Relaxed surfaces of ZrNiAsH (P-6m2)

Miller indices refer to the conventional cell with roughly a = 4.0 Å, c = 3.7 Å. A slab's termination, or an adsorbate's site, needn't be the most stable one. Unless it was free, the lattice is the bulk crystal's, which may come from another functional.

A (10-11) slab (12 As, 12 H, 12 Ni and 12 Zr atoms), relaxed in r2SCAN with the first 20 atoms held:
48
Lattice="3.9475 0 0 0 9.9558 0 0 0 29.9096" pbc="T T F"
As 0 2.38 12.056
As 1.974 7.358 12.056
H 1.974 4.478 12.47
H 0 9.456 12.47
Ni 0 0.815 13.712
Ni 1.974 5.793 13.712
Zr 1.974 2.913 14.126
Zr 0 7.89 14.126
As 1.974 0.032 14.541
As 0 5.01 14.541
H 0 2.13 14.955
H 1.974 7.108 14.955
Ni 0 3.445 16.197
Ni 1.974 8.423 16.197
Zr 0 0.565 16.611
Zr 1.974 5.543 16.611
As 1.974 2.662 17.026
As 0 7.64 17.026
H 0 4.76 17.44
H 1.974 9.738 17.44
H 1.974 8.991 7.797
H 1.974 1.847 8.223
H 0 7.019 8.238
Ni 1.974 0.343 8.729
Ni 0 5.652 9.003
Zr 0 2.415 9.329
Zr 1.974 7.506 9.257
As 1.974 4.557 9.352
As 0 9.66 9.602
Ni 1.974 3.26 11.291
Ni 0 8.223 11.347
Zr 0 5.22 11.638
Zr 1.974 0.297 11.668
Ni 1.974 1.018 18.633
Ni 0 6.09 18.686
Zr 0 3.158 19.119
Zr 1.974 8.205 19.216
As 1.974 5.251 19.471
As 0 0.31 19.595
H 0 7.304 19.781
H 1.974 2.471 19.984
Ni 1.974 3.703 21.087
Zr 0 5.934 21.379
Zr 1.974 1.027 21.485
Ni 0 8.902 21.515
As 1.974 7.768 22.033
As 0 3.164 22.162
H 0 0.21 22.432

A (10-11) slab (6 As, 6 H, 6 Ni and 6 Zr atoms), relaxed in r2SCAN with the first 8 atoms held:
24
Lattice="3.9475 0 0 1.9737 4.9779 0 0 0 28.6671" pbc="T T F"
Ni 3.947 0.815 12.47
Zr 1.974 2.913 12.884
As 1.974 0.032 13.298
H 3.947 2.13 13.712
Ni 3.947 3.445 14.955
Zr 3.947 0.565 15.369
As 1.974 2.662 15.783
H 3.947 4.76 16.197
As 1.974 3.199 7.269
Zr 3.947 1.216 8.048
Ni 3.947 3.988 8.164
H 1.974 0.556 8.479
Ni 1.974 3.095 9.714
Zr 1.974 0.046 10.55
As 3.947 2.141 10.616
H 1.974 4.221 10.867
Ni 1.974 1.062 17.41
Zr 3.947 3.167 17.993
As 3.947 0.244 18.27
H 1.974 2.299 18.569
Zr 1.974 1.019 20.179
Ni 1.974 3.934 20.187
As 3.947 2.951 20.858
H 3.947 0.235 21.075

A (11-22) slab (8 As, 8 H, 8 Ni and 8 Zr atoms), relaxed in r2SCAN:
32
Lattice="5.3549 0 0 0 6.8372 0 0 0 24.3357" pbc="T T F"
H 0.101 5.313 7.162
As 4.073 2.249 7.421
H 1.36 1.159 7.675
Ni 4.246 4.494 7.664
Zr 1.271 3.322 7.811
As 2.55 5.622 8.624
Ni 2.547 1.081 8.753
Zr 5.21 6.829 8.776
H 3.828 1.076 10.122
Zr 3.889 3.354 10.186
As 1.199 2.238 10.262
Ni 1.335 4.529 10.266
Ni 4.991 1.069 11.41
H 2.441 4.53 11.443
As 5.081 5.633 11.422
Zr 2.398 6.773 11.45
H 0.994 1.111 12.893
As 3.709 2.214 12.914
Zr 1.037 3.355 12.886
Ni 3.799 4.488 12.926
Ni 2.1 1.111 14.07
As 2.236 5.656 14.074
Zr 4.901 6.772 14.149
H 4.962 4.495 14.214
Zr 3.58 3.411 15.559
Ni 0.888 4.5 15.583
As 0.885 2.203 15.712
Zr 2.164 6.74 16.524
Ni 4.544 1.076 16.672
H 2.075 4.578 16.66
As 4.717 5.668 16.914
H 3.334 1.894 17.174

A (11-21) slab (14 As, 14 H, 14 Ni and 14 Zr atoms), relaxed in r2SCAN:
56
Lattice="6.8372 0 0 0 8.2433 0 0 0 27.129" pbc="T T F"
As 2.237 6.775 7.477
H 5.114 4.69 7.712
Ni 4.414 6.145 7.956
H 1.158 0.956 8.539
H 5.172 2.292 8.453
Zr 0.143 5.33 8.612
Zr 3.36 0.957 8.667
Ni 4.576 3.648 8.969
As 2.218 3.489 9.089
As 5.604 7.751 9.056
Ni 1.066 7.824 9.25
Zr 6.681 1.959 10.109
H 1.112 6.345 10.085
Zr 3.252 6.058 10.189
As 5.642 4.456 10.87
Ni 4.546 0.163 11.017
Ni 1.116 4.292 11.007
As 2.271 0.353 11.067
H 1.092 2.832 11.816
Zr 3.412 2.851 11.752
H 4.546 6.945 11.776
Zr 6.797 6.972 11.828
As 5.646 1.249 12.668
Ni 1.079 1.314 12.714
As 2.224 5.344 12.717
Ni 4.527 5.294 12.707
H 4.54 3.812 13.504
Zr 6.769 3.807 13.542
H 1.121 7.871 13.625
Zr 3.351 7.876 13.587
Ni 4.498 2.126 14.415
As 5.642 6.339 14.412
Ni 1.108 6.389 14.422
As 2.228 2.19 14.461
H 4.511 0.608 15.313
Zr 3.379 4.711 15.301
Zr 6.83 0.588 15.377
H 1.127 4.738 15.353
As 5.689 3.087 16.062
Ni 1.127 3.276 16.112
Ni 4.535 7.391 16.122
As 2.223 7.227 16.259
Zr 6.671 5.625 16.94
Zr 3.263 1.481 17.02
H 4.53 5.338 17.044
Ni 4.484 3.859 17.879
As 5.636 8.194 18.04
As 2.186 3.932 18.073
Ni 1.157 8.034 18.16
Zr 6.778 2.482 18.462
Zr 3.561 6.353 18.516
H 4.577 2.483 18.59
H 1.753 1.148 18.676
Ni 0.996 5.538 19.173
H 1.695 6.993 19.417
As 5.656 4.908 19.652

A (21-31) slab (9 As, 9 H, 9 Ni and 9 Zr atoms), relaxed in r2SCAN with the first 12 atoms held:
36
Lattice="5.3549 0 0 -1.9199 7.4936 0 0 0 25.3432" pbc="T T F"
Ni -0.697 6.601 11.151
Zr 0.99 2.001 11.353
As 0.758 4.894 11.556
H 2.445 0.294 11.759
Ni 3.667 1.481 12.367
Zr 3.435 4.374 12.57
As 3.202 7.268 12.773
H -0.465 2.668 12.976
Ni 0.758 3.855 13.584
Zr 0.525 6.748 13.787
As 2.212 2.148 13.99
H 1.98 5.041 14.193
H 3.745 1.13 7.387
H 0.084 2.948 7.714
As 2.192 5.08 7.769
Ni 1.197 7.173 7.886
Zr 2.164 2.409 8.119
Ni 4.876 1.712 8.506
As 1.116 0.055 8.992
Zr -0.4 4.702 8.997
Ni 2.287 4.298 9.992
Zr 1.956 7.076 10.243
As 3.694 2.503 10.332
H 3.411 5.393 10.513
Ni 3.094 6.171 14.779
Zr 4.906 1.597 15.041
As -0.677 4.535 15.191
H 1.132 0.053 15.39
Ni 2.298 1.144 16.064
Zr 2.011 3.966 16.16
As 1.783 6.84 16.609
H 3.377 2.334 16.734
Zr -0.946 6.503 17.115
Ni -0.793 3.455 17.186
As 0.708 1.786 17.671
H 3.615 4.559 17.865
